Relaxed structures from a DFT study of Si on Ti's site in a stack of monoclinic HfO2(001) between Ti3AlC(001) electrodes

They can include metastable forms and reference structures, such as a clean host or a free molecule. Learned potentials proposed many of the starting structures, and made any amorphous part.

A periodic cell (Al24C16Hf60O120SiTi55, net moment 0.2 μB), relaxed in r2SCAN:
276
Lattice="11.465 0 0 0.1213 11.555 0 -0.1703 -0.0264 27.0617" pbc="T T T"
Al 5.255 0.028 0.018
Al 10.99 0.034 0.047
Ti 5.613 3.116 0.001
Ti 2.584 6.063 0.033
Al 8.364 8.84 0.014
Al 8.278 3.085 0.229
Al 5.428 5.791 0.209
Al 2.538 8.811 0.162
Ti 1.063 1.576 1.831
Ti 6.86 10.217 1.849
Ti 3.893 1.57 1.866
Ti 1.097 4.424 1.887
Ti 9.715 7.313 1.921
C 2.449 0.119 1.974
C 8.193 0.102 2.034
Ti 6.743 1.521 2.024
C 11.097 2.991 2.045
Ti 3.909 4.402 2.03
Ti 1.069 7.287 2.028
Ti 6.895 7.368 1.983
C 5.417 8.763 1.998
C 11.158 8.769 2.014
Ti 1.114 10.236 2.03
Ti 4.02 10.234 2.017
Ti 9.707 10.193 1.965
Ti 9.663 1.528 2.051
C 5.362 2.995 2.084
Ti 9.723 4.475 2.13
C 2.526 5.879 2.098
C 8.27 5.883 2.054
Ti 3.988 7.307 2.122
Ti 6.815 4.452 2.229
Ti 8.12 0.009 4.11
Al 5.315 0.096 4.119
Al 11.067 0.091 4.105
Ti 2.486 0.187 4.09
Al 2.485 2.98 4.132
Al 8.238 2.966 4.146
Ti 11.207 3.012 4.141
Ti 11.093 8.716 4.106
Al 2.54 8.781 4.128
Al 8.294 8.771 4.114
Ti 5.516 8.852 4.112
Ti 5.26 2.903 4.164
Ti 2.453 5.795 4.168
Al 5.389 5.899 4.157
Al 11.14 5.883 4.161
Ti 8.322 5.984 4.172
Ti 9.649 1.527 6.128
Ti 6.803 4.437 6.138
C 2.439 0.079 6.19
C 8.197 0.086 6.192
C 11.094 2.991 6.242
Ti 3.912 4.412 6.248
Ti 9.725 4.478 6.222
Ti 3.995 7.335 6.155
C 11.13 8.732 6.209
C 5.438 8.781 6.198
Ti 9.696 10.146 6.229
Ti 1.087 10.188 6.244
Ti 4.059 10.272 6.233
Ti 6.708 1.469 6.255
Ti 1.057 1.56 6.293
C 5.367 2.98 6.262
C 2.531 5.889 6.271
C 8.247 5.873 6.317
Ti 1.071 7.301 6.337
Ti 6.913 7.384 6.28
Ti 3.881 1.554 6.363
Ti 1.091 4.432 6.444
Ti 9.704 7.311 6.405
Ti 6.899 10.19 6.451
Al 8.252 2.984 8.002
Al 10.895 0.083 8.1
Al 5.412 5.87 8.091
Al 2.689 8.849 8.076
Ti 2.306 0.085 8.298
Al 5.263 0.07 8.342
Ti 8.161 0.341 8.292
Al 2.577 3.039 8.312
Ti 5.328 3.204 8.331
Al 11.069 5.83 8.268
Ti 5.45 8.576 8.295
Ti 11.035 2.793 8.384
Ti 2.684 6.137 8.39
Al 8.52 8.841 8.406
Ti 8.235 5.563 8.459
Si 0.724 9.864 9.199
O 3.689 3.277 9.884
O 2.433 1.034 9.95
O 10.472 5.975 10.007
O 5.972 8.324 10.146
O 7.914 0.9 10.18
O 9.15 8.971 10.169
O 0.143 2.356 10.323
O 5.212 11.479 10.297
O 7.566 4.784 10.429
O 2.618 6.642 10.395
Hf 6.436 6.408 10.881
Hf 4.072 1.582 11.02
Hf 10.95 4.157 10.958
Hf 1.967 8.476 10.953
Hf 8.881 10.872 10.999
Hf 7.784 2.803 11.1
Hf 0.866 0.595 11.188
Hf 3.232 4.921 11.219
Hf 10.038 7.512 11.258
Hf 5.491 9.793 11.394
O 5.836 2.516 11.521
O 10.404 0.084 11.711
O 1.258 4.648 11.692
O 3.578 9.364 11.729
O 8.139 7.058 11.761
O 9.62 3.109 12.14
O 5.1 5.369 12.088
O 0.495 7.659 12.183
O 7.396 10.05 12.236
O 2.762 0.732 12.391
O 3.55 3.165 12.551
O 10.418 5.576 12.595
O 5.855 7.851 12.645
O 1.308 10.156 12.558
O 8.127 0.942 12.655
O 0.499 1.647 13.017
O 7.397 3.878 13.034
O 9.716 8.694 12.981
O 2.857 6.136 13.063
O 5.147 10.859 13.167
Hf 5.444 3.541 13.45
Hf 9.978 1.24 13.496
Hf 0.847 5.839 13.496
Hf 7.72 8.167 13.528
Hf 3.118 10.472 13.558
Hf 2.225 2.228 13.948
Hf 9.097 4.561 13.873
Hf 4.539 6.853 13.91
Hf 0.013 9.201 13.885
Hf 6.946 11.516 13.931
O 5.842 1.74 14.263
O 1.311 4.038 14.308
O 8.251 6.394 14.339
O 3.618 8.638 14.313
O 10.59 11.011 14.336
O 10.015 2.888 14.828
O 5.467 5.166 14.824
O 0.911 7.492 14.842
O 7.811 9.804 14.884
O 3.115 0.534 14.956
O 8.495 0.803 15.201
O 3.913 3.115 15.164
O 10.839 5.433 15.18
O 6.274 7.74 15.209
O 1.688 10.041 15.199
O 8.073 4.253 15.716
O 10.395 8.844 15.705
O 1.154 1.916 15.754
O 3.55 6.558 15.782
O 5.917 11.214 15.801
Hf 4.8 1.428 16.13
Hf 0.242 3.748 16.123
Hf 7.161 6.057 16.142
Hf 2.593 8.349 16.148
Hf 9.496 10.669 16.135
Hf 8.548 2.449 16.521
Hf 3.983 4.726 16.54
Hf 10.886 7.059 16.537
Hf 1.648 0.115 16.583
Hf 6.328 9.376 16.561
O 6.539 2.165 16.898
O 1.979 4.458 16.906
O 4.318 9.096 16.917
O 8.891 6.711 16.98
O 11.232 11.329 16.954
O 3.549 0.396 17.545
O 10.429 2.711 17.464
O 5.876 5.027 17.506
O 1.312 7.322 17.501
O 8.227 9.644 17.526
O 8.835 0.558 17.784
O 4.264 2.853 17.771
O 11.183 5.18 17.801
O 6.625 7.488 17.814
O 2.064 9.786 17.841
O 8.172 3.501 18.349
O 1.275 1.12 18.405
O 3.624 5.707 18.425
O 10.522 8.112 18.367
O 5.957 10.345 18.422
Hf 10.723 0.834 18.746
Hf 6.169 3.156 18.73
Hf 1.614 5.448 18.759
Hf 8.515 7.783 18.788
Hf 3.956 10.075 18.791
Hf 3.02 1.819 19.182
Hf 9.891 4.185 19.157
Hf 5.356 6.469 19.191
Hf 0.778 8.761 19.196
Hf 7.699 11.086 19.178
O 6.645 1.344 19.534
O 2.019 3.589 19.509
O 4.364 8.238 19.549
O 11.367 10.593 19.618
O 9.069 6.033 19.683
O 10.776 2.504 20.038
O 3.908 0.14 20.15
O 1.676 7.085 20.121
O 6.284 4.778 20.161
O 8.591 9.41 20.162
O 4.699 2.74 20.347
O 9.264 0.409 20.371
O 0.149 5.028 20.447
O 7.03 7.353 20.421
O 2.474 9.645 20.54
O 8.796 3.849 20.95
O 11.156 8.418 21.012
O 6.652 10.804 21.011
O 1.97 1.483 21.072
O 4.366 6.172 21.056
Hf 5.541 1.011 21.337
Hf 1.01 3.307 21.339
Hf 7.928 5.657 21.441
Hf 3.41 7.946 21.436
Hf 10.299 10.289 21.404
Hf 9.243 2.048 21.72
Hf 4.861 4.325 21.794
Hf 0.236 6.642 21.816
Hf 7.112 8.996 21.834
Hf 2.475 11.228 21.919
O 2.809 3.946 22.117
O 7.288 1.635 22.23
O 5.099 8.732 22.214
O 0.52 10.898 22.378
O 11.137 2.282 22.511
O 9.737 5.96 22.505
O 2.106 6.86 22.663
O 4.248 0.033 22.784
O 6.684 4.639 22.833
O 9.073 9.224 22.767
O 9.565 0.229 22.945
O 5.037 2.454 22.892
O 7.431 7.196 22.975
O 0.546 4.724 23.13
O 2.85 9.339 23.29
O 8.861 3.145 23.576
O 11.326 7.761 23.608
O 4.434 5.313 23.666
O 6.786 10.077 23.678
O 1.942 0.714 23.863
Hf 2.487 4.872 23.926
Hf -0.063 0.847 23.969
Hf 6.977 2.537 24.087
Hf 9.316 7.374 24.057
Hf 4.804 9.788 24.115
Hf 3.776 1.585 24.32
Hf 10.313 4.296 24.28
Hf 6.136 6.177 24.427
Hf 8.652 10.67 24.38
Hf 1.617 8.142 24.488
O 5.331 7.979 24.874
O 7.623 0.812 24.965
O 2.651 3.202 25.023
O 8.171 5.963 25.013
O 11.131 2.594 25.057
O 2.242 6.395 25.171
O 5.353 2.372 25.307
O 10.583 11.221 25.307
O 9.041 8.854 25.419
O 4.291 11.454 25.415
Al 10.881 5.811 26.948
Ti 5.163 8.493 26.908
Ti 2.518 11.438 26.936
Ti 7.895 0.363 26.994
Al 2.398 3.027 26.951
Ti 10.863 3.018 26.961
Ti 7.981 5.674 26.973
Ti 11.017 8.72 26.968

A periodic cell (Al24C16Hf60O120SiTi55, net moment 1 μB), relaxed in r2SCAN:
276
Lattice="11.465 0 0 0.1213 11.555 0 -0.1703 -0.0264 27.0617" pbc="T T T"
Al 5.283 0.006 0.026
Al 11.019 0.012 0.047
Ti 5.638 3.084 0.018
Ti 2.61 6.041 0.042
Al 8.388 8.814 0.02
Al 8.302 3.063 0.25
Al 5.458 5.762 0.216
Al 2.566 8.784 0.178
Ti 1.087 1.547 1.837
Ti 3.922 1.548 1.88
Ti 1.131 4.391 1.9
Ti 9.733 7.293 1.934
Ti 6.897 10.186 1.859
C 2.48 0.092 1.979
Ti 6.773 1.491 2.048
Ti 3.946 4.379 2.044
Ti 1.09 7.25 2.043
Ti 6.921 7.333 1.993
C 5.451 8.735 2.006
C 11.186 8.742 2.001
Ti 4.058 10.211 2.032
Ti 9.739 10.17 1.964
C 8.224 0.075 2.062
Ti 9.691 1.505 2.064
C 5.395 2.968 2.108
C 11.127 2.965 2.064
C 2.557 5.851 2.111
C 8.3 5.856 2.087
Ti 4.023 7.276 2.139
Ti 1.145 10.207 2.057
Ti 6.851 4.421 2.248
Ti 9.754 4.449 2.157
Al 5.362 0.064 4.138
Al 11.09 0.071 4.11
Ti 2.521 0.172 4.091
Al 2.581 8.74 4.121
Al 8.33 8.742 4.144
Ti 11.098 8.686 4.084
Ti 5.563 8.809 4.118
Ti 8.297 11.522 4.149
Ti 5.299 2.873 4.192
Al 8.28 2.927 4.19
Al 2.521 2.95 4.151
Ti 11.243 2.974 4.166
Ti 2.481 5.746 4.187
Al 5.432 5.865 4.188
Al 11.167 5.853 4.173
Ti 8.357 5.965 4.228
C 11.174 8.697 6.114
C 8.242 0.043 6.242
C 2.486 0.058 6.189
Ti 9.709 1.458 6.202
Ti 6.862 4.392 6.197
Ti 4.008 7.308 6.165
C 5.471 8.745 6.204
Ti 1.131 10.167 6.156
Ti 4.088 10.232 6.21
Ti 6.752 1.421 6.299
Ti 1.081 1.506 6.332
C 5.416 2.94 6.289
C 11.127 2.953 6.276
Ti 3.959 4.376 6.282
Ti 9.768 4.451 6.257
C 2.573 5.853 6.288
Ti 1.079 7.224 6.341
Ti 6.935 7.339 6.341
Ti 9.748 10.12 6.341
Ti 3.919 1.52 6.378
C 8.286 5.845 6.395
Ti 1.147 4.373 6.464
Ti 9.703 7.323 6.49
Ti 6.945 10.139 6.464
Al 2.576 8.853 8.046
Al 8.302 2.915 8.058
Al 5.442 5.825 8.119
Si 11.257 8.69 8.095
Ti 2.355 0.001 8.311
Al 5.302 0.029 8.35
Al 2.608 3.014 8.314
Al 11.126 5.786 8.256
Ti 5.358 8.56 8.283
Al 11.185 11.41 8.276
Ti 8.227 0.257 8.37
Ti 11.099 2.68 8.405
Ti 5.376 3.149 8.354
Ti 2.744 6.1 8.438
Ti 8.312 5.466 8.57
Al 8.529 8.939 8.601
O 3.598 3.198 9.918
O 10.285 5.906 9.919
O 11.431 8.561 9.869
O 2.463 0.773 10.031
O 5.809 8.285 10.141
O 7.977 0.864 10.224
O 0.219 2.428 10.346
O 5.236 11.5 10.286
O 2.578 6.73 10.425
O 7.568 4.789 10.502
Hf 1.858 8.539 10.846
Hf 6.425 6.422 10.893
Hf 10.89 4.191 10.954
Hf 4.037 1.562 11.064
Hf 7.767 2.775 11.134
Hf 10.071 7.58 11.13
Hf 8.885 10.814 11.087
Hf 0.811 0.688 11.231
Hf 3.184 4.944 11.209
Hf 5.429 9.797 11.365
O 5.808 2.521 11.506
O 10.371 0.153 11.748
O 1.203 4.714 11.671
O 8.124 7.195 11.671
O 3.496 9.398 11.685
O 9.606 3.116 12.148
O 5.075 5.392 12.086
O 7.312 10.08 12.23
O 0.466 7.682 12.255
O 2.702 0.799 12.449
O 1.236 10.203 12.44
O 3.523 3.199 12.557
O 10.375 5.6 12.56
O 5.839 7.87 12.645
O 8.073 0.991 12.687
O 9.679 8.898 12.776
O 0.455 1.71 13.049
O 7.372 3.874 13.053
O 2.831 6.134 13.078
O 5.073 10.903 13.128
Hf 5.409 3.574 13.445
Hf 9.937 1.269 13.52
Hf 0.813 5.878 13.483
Hf 7.712 8.212 13.474
Hf 3.059 10.494 13.516
Hf 11.44 9.221 13.835
Hf 6.762 -0.015 13.919
Hf 9.073 4.59 13.866
Hf 4.508 6.876 13.899
Hf 2.201 2.268 13.975
O 5.786 1.762 14.257
O 1.274 4.07 14.31
O 8.225 6.432 14.291
O 3.584 8.668 14.287
O 10.574 11.039 14.336
O 9.982 2.921 14.844
O 5.439 5.19 14.821
O 0.885 7.521 14.855
O 7.779 9.834 14.853
O 3.082 0.544 14.969
O 1.637 10.066 15.143
O 8.466 0.822 15.209
O 3.88 3.142 15.173
O 10.8 5.465 15.163
O 6.252 7.767 15.196
O 10.309 8.832 15.609
O 8.048 4.29 15.712
O 1.125 1.944 15.772
O 3.532 6.591 15.781
O 5.881 11.233 15.787
Hf 4.765 1.448 16.129
Hf 0.21 3.779 16.118
Hf 7.133 6.089 16.123
Hf 2.561 8.373 16.123
Hf 9.468 10.685 16.113
Hf 8.521 2.477 16.52
Hf 3.96 4.755 16.539
Hf 10.861 7.088 16.515
Hf 6.302 9.393 16.543
Hf 1.622 0.13 16.573
O 6.512 2.185 16.892
O 1.955 4.487 16.901
O 4.291 9.119 16.903
O 11.205 11.324 16.949
O 8.865 6.736 16.962
O 3.525 0.413 17.549
O 10.405 2.731 17.468
O 5.856 5.052 17.501
O 1.289 7.345 17.495
O 8.199 9.662 17.508
O 8.813 0.576 17.781
O 4.24 2.873 17.773
O 11.155 5.204 17.791
O 6.602 7.51 17.807
O 2.039 9.805 17.818
O 8.148 3.519 18.348
O 10.498 8.157 18.331
O 1.252 1.129 18.399
O 3.603 5.723 18.427
O 5.934 10.364 18.413
Hf 10.7 0.845 18.738
Hf 6.145 3.17 18.726
Hf 1.592 5.464 18.751
Hf 8.495 7.799 18.771
Hf 3.937 10.089 18.778
Hf 2.997 1.831 19.179
Hf 9.874 4.196 19.151
Hf 5.34 6.484 19.185
Hf 0.76 8.775 19.183
Hf 7.678 11.1 19.167
O 6.626 1.359 19.532
O 1.997 3.602 19.503
O 4.347 8.252 19.544
O 11.354 10.606 19.615
O 9.052 6.049 19.67
O 10.758 2.514 20.038
O 1.659 7.099 20.117
O 8.573 9.423 20.15
O 3.889 0.15 20.151
O 6.267 4.791 20.158
O 4.682 2.751 20.35
O 9.248 0.418 20.369
O 0.13 5.039 20.443
O 7.014 7.366 20.416
O 2.455 9.655 20.533
O 8.781 3.86 20.947
O 11.133 8.423 20.997
O 6.635 10.812 21.006
O 1.953 1.494 21.07
O 4.353 6.184 21.056
Hf 5.526 1.02 21.335
Hf 0.993 3.318 21.336
Hf 7.915 5.668 21.432
Hf 3.395 7.955 21.43
Hf 10.286 10.298 21.395
Hf 9.232 2.057 21.716
Hf 4.849 4.335 21.794
Hf 0.224 6.653 21.81
Hf 7.099 9.006 21.826
Hf 2.466 11.24 21.913
O 2.796 3.957 22.112
O 7.276 1.639 22.231
O 5.087 8.738 22.214
O 0.51 10.905 22.373
O 11.124 2.29 22.512
O 9.727 5.973 22.493
O 2.095 6.864 22.663
O 4.239 0.035 22.786
O 6.677 4.648 22.828
O 9.06 9.229 22.759
O 9.555 0.233 22.942
O 5.026 2.461 22.901
O 7.421 7.201 22.974
O 0.532 4.729 23.136
O 2.841 9.338 23.294
O 8.852 3.149 23.579
O 11.319 7.77 23.606
O 4.428 5.317 23.671
O 6.777 10.084 23.677
O 1.936 0.721 23.86
Hf 2.479 4.869 23.926
Hf -0.071 0.849 23.963
Hf 9.308 7.38 24.042
Hf 6.973 2.531 24.091
Hf 4.798 9.78 24.114
Hf 3.774 1.577 24.329
Hf 10.303 4.296 24.293
Hf 6.141 6.17 24.429
Hf 8.647 10.67 24.377
Hf 1.614 8.133 24.491
O 5.34 7.976 24.88
O 7.632 0.812 24.976
O 2.659 3.203 25.03
O 8.188 5.954 25.012
O 11.128 2.594 25.064
O 2.247 6.387 25.18
O 5.359 2.348 25.321
O 10.578 11.227 25.307
O 9.034 8.848 25.413
O 4.291 11.44 25.424
Ti 5.186 8.467 26.92
Ti 2.549 11.409 26.942
Ti 7.921 0.343 27.01
Al 2.423 3.008 26.961
Ti 10.881 3.001 26.975
Ti 8.012 5.647 26.981
Al 10.905 5.788 26.97
Ti 11.047 8.693 26.97

A periodic cell (Al24C16Hf60O120SiTi55, net moment 0.7 μB), relaxed in r2SCAN:
276
Lattice="11.465 0 0 0.1213 11.555 0 -0.1703 -0.0264 27.0617" pbc="T T T"
Al 5.314 0.007 0.017
Al 11.051 0.01 0.045
Ti 5.672 3.091 0.01
Ti 2.645 6.054 0.039
Al 8.427 8.818 0.023
Al 8.336 3.067 0.248
Al 5.501 5.769 0.211
Al 2.606 8.787 0.184
Ti 1.127 1.556 1.824
Ti 3.964 1.551 1.871
Ti 1.165 4.402 1.897
Ti 9.78 7.299 1.946
Ti 6.933 10.198 1.853
C 2.517 0.099 1.972
Ti 6.816 1.502 2.044
Ti 3.979 4.379 2.027
Ti 6.97 7.348 1.98
C 5.491 8.743 2.008
C 11.226 8.751 2.043
Ti 4.094 10.214 2.033
Ti 9.774 10.171 1.966
C 8.262 0.082 2.05
Ti 9.734 1.505 2.063
C 5.434 2.974 2.098
C 11.164 2.971 2.056
C 2.598 5.859 2.103
C 8.34 5.864 2.069
Ti 1.139 7.266 2.071
Ti 4.071 7.277 2.138
Ti 1.183 10.216 2.067
Ti 6.885 4.434 2.238
Ti 9.787 4.452 2.161
Al 5.404 0.072 4.128
Al 11.132 0.078 4.111
Ti 2.565 0.188 4.083
Al 2.562 2.955 4.14
Ti 11.138 8.701 4.136
Al 2.632 8.751 4.125
Ti 5.621 8.814 4.121
Al 8.377 8.752 4.15
Ti 8.338 11.522 4.136
Ti 5.329 2.883 4.18
Al 8.316 2.935 4.177
Ti 11.291 2.973 4.156
Ti 2.537 5.739 4.175
Al 5.474 5.874 4.177
Al 11.207 5.855 4.168
Ti 8.386 5.985 4.21
Ti 1.177 10.188 6.144
C 2.534 0.072 6.181
C 8.291 0.054 6.213
Ti 9.761 1.466 6.179
Ti 6.884 4.417 6.179
Ti 9.799 4.446 6.221
Ti 4.07 7.307 6.153
C 11.236 8.701 6.231
C 5.522 8.756 6.202
Ti 4.137 10.24 6.204
Ti 6.8 1.44 6.28
Ti 1.13 1.523 6.33
C 5.456 2.951 6.274
C 11.171 2.963 6.265
Ti 3.989 4.371 6.273
C 2.622 5.856 6.28
Ti 1.15 7.234 6.276
Ti 3.973 1.521 6.371
Ti 1.175 4.394 6.443
C 8.33 5.847 6.368
Ti 6.999 7.363 6.369
Ti 9.793 10.127 6.353
Ti 9.771 7.296 6.46
Ti 6.975 10.173 6.491
Al 8.348 2.95 8.022
Al 2.637 8.862 8.027
Al 5.465 5.833 8.107
Si 11.395 8.669 8.21
Ti 8.268 0.322 8.316
Al 2.637 3.025 8.294
Ti 5.421 3.154 8.335
Al 11.143 5.797 8.263
Ti 5.412 8.57 8.289
Al 11.219 11.392 8.289
Ti 2.51 11.539 8.299
Al 5.339 0.05 8.362
Ti 11.127 2.682 8.393
Ti 2.766 6.123 8.422
Ti 8.349 5.478 8.534
Al 8.571 8.888 8.456
O 3.567 3.201 9.918
O 10.24 5.916 9.914
O 2.46 0.736 10.035
O 5.911 8.327 10.143
O 7.937 0.964 10.163
O 9.066 9.03 10.245
O 5.256 11.493 10.307
O 0.215 2.413 10.351
O 2.61 6.746 10.407
O 7.523 4.797 10.466
Hf 1.869 8.556 10.774
Hf 10.872 4.174 10.927
Hf 6.371 6.417 10.884
Hf 4.024 1.562 11.047
Hf 7.742 2.834 11.118
Hf 8.806 10.924 11.056
Hf 0.8 0.655 11.219
Hf 3.161 4.941 11.189
Hf 9.978 7.505 11.22
Hf 5.41 9.784 11.392
O 5.787 2.537 11.497
O 1.177 4.729 11.642
O 10.343 0.122 11.744
O 3.465 9.391 11.663
O 8.065 7.077 11.751
O 9.587 3.119 12.14
O 5.043 5.384 12.085
O 0.43 7.715 12.08
O 7.311 10.067 12.261
O 2.698 0.795 12.446
O 3.498 3.198 12.55
O 1.218 10.211 12.457
O 10.352 5.611 12.552
O 5.783 7.869 12.636
O 8.057 0.955 12.656
O 0.434 1.682 13.047
O 7.352 3.878 13.049
O 9.655 8.689 12.967
O 2.797 6.137 13.059
O 5.055 10.875 13.151
Hf 5.383 3.566 13.441
Hf 9.915 1.265 13.511
Hf 0.796 5.869 13.457
Hf 7.659 8.185 13.516
Hf 3.032 10.494 13.523
Hf 11.413 9.228 13.836
Hf 9.051 4.591 13.873
Hf 4.47 6.866 13.896
Hf 6.868 11.525 13.929
Hf 2.18 2.262 13.962
O 5.769 1.751 14.246
O 1.244 4.074 14.285
O 8.193 6.41 14.328
O 3.555 8.662 14.28
O 10.53 11.026 14.324
O 9.962 2.916 14.835
O 5.411 5.184 14.819
O 0.853 7.525 14.788
O 7.758 9.82 14.882
O 3.061 0.544 14.966
O 8.44 0.824 15.195
O 3.86 3.137 15.164
O 10.78 5.463 15.157
O 6.22 7.758 15.2
O 1.622 10.068 15.153
O 8.027 4.278 15.716
O 10.349 8.867 15.679
O 1.112 1.952 15.764
O 3.497 6.585 15.771
O 5.863 11.23 15.794
Hf 4.747 1.445 16.127
Hf 0.189 3.779 16.112
Hf 7.111 6.079 16.136
Hf 2.542 8.377 16.119
Hf 9.448 10.685 16.125
Hf 8.501 2.469 16.519
Hf 3.939 4.751 16.535
Hf 10.837 7.088 16.513
Hf 1.605 0.136 16.575
Hf 6.283 9.389 16.555
O 6.491 2.183 16.889
O 1.934 4.484 16.892
O 4.268 9.113 16.902
O 11.187 11.352 16.938
O 8.845 6.738 16.964
O 3.509 0.413 17.547
O 10.387 2.732 17.461
O 5.834 5.045 17.503
O 1.266 7.344 17.471
O 8.184 9.66 17.52
O 8.792 0.575 17.777
O 4.221 2.874 17.768
O 11.139 5.201 17.787
O 6.583 7.506 17.81
O 2.019 9.807 17.819
O 8.131 3.513 18.348
O 1.237 1.133 18.4
O 3.583 5.728 18.417
O 10.483 8.132 18.352
O 5.915 10.36 18.415
Hf 10.685 0.851 18.736
Hf 6.127 3.169 18.726
Hf 1.573 5.463 18.746
Hf 8.477 7.799 18.779
Hf 3.915 10.089 18.782
Hf 9.856 4.196 19.148
Hf 2.983 1.833 19.179
Hf 5.32 6.482 19.188
Hf 0.741 8.775 19.18
Hf 7.662 11.098 19.172
O 6.607 1.356 19.528
O 1.984 3.606 19.5
O 4.333 8.253 19.545
O 11.336 10.607 19.606
O 9.031 6.045 19.666
O 10.744 2.518 20.032
O 3.877 0.151 20.149
O 1.645 7.1 20.106
O 6.252 4.79 20.157
O 8.559 9.423 20.154
O 4.667 2.752 20.347
O 9.234 0.421 20.364
O 0.117 5.042 20.44
O 7 7.365 20.42
O 2.444 9.658 20.535
O 8.771 3.862 20.946
O 11.13 8.432 21.001
O 6.619 10.812 21.005
O 1.946 1.499 21.069
O 4.335 6.183 21.053
Hf 5.513 1.021 21.335
Hf 0.981 3.322 21.337
Hf 7.907 5.67 21.433
Hf 3.383 7.959 21.432
Hf 10.28 10.305 21.396
Hf 9.227 2.06 21.714
Hf 4.837 4.338 21.795
Hf 0.216 6.656 21.807
Hf 7.088 9.007 21.828
Hf 2.455 11.245 21.917
O 2.782 3.964 22.112
O 7.267 1.639 22.224
O 5.077 8.734 22.216
O 0.501 10.912 22.375
O 11.123 2.277 22.498
O 9.721 5.988 22.482
O 2.085 6.862 22.659
O 4.23 0.036 22.786
O 6.67 4.646 22.825
O 9.052 9.235 22.753
O 9.548 0.238 22.939
O 5.016 2.464 22.896
O 7.417 7.203 22.981
O 0.51 4.735 23.145
O 2.833 9.338 23.297
O 8.849 3.151 23.57
O 11.316 7.781 23.602
O 4.426 5.321 23.672
O 6.765 10.092 23.671
O 1.93 0.729 23.861
Hf 2.464 4.875 23.924
Hf -0.078 0.865 23.97
Hf 9.311 7.398 24.036
Hf 6.969 2.535 24.08
Hf 4.792 9.773 24.119
Hf 3.772 1.579 24.33
Hf 10.263 4.333 24.313
Hf 6.15 6.157 24.428
Hf 8.634 10.679 24.369
Hf 1.61 8.137 24.498
O 5.358 7.972 24.879
O 7.628 0.821 24.972
O 2.663 3.21 25.026
O 8.244 5.903 24.974
O 11.113 2.624 25.051
O 2.268 6.399 25.177
O 5.361 2.356 25.315
O 10.554 11.251 25.312
O 9.002 8.856 25.396
O 4.298 11.443 25.423
Ti 5.222 8.474 26.916
Ti 2.578 11.406 26.935
Ti 7.957 0.352 27.001
Al 2.45 3.016 26.955
Ti 10.906 3.017 26.969
Ti 8.065 5.645 26.966
Al 10.948 5.803 26.986
Ti 11.105 8.691 27.005
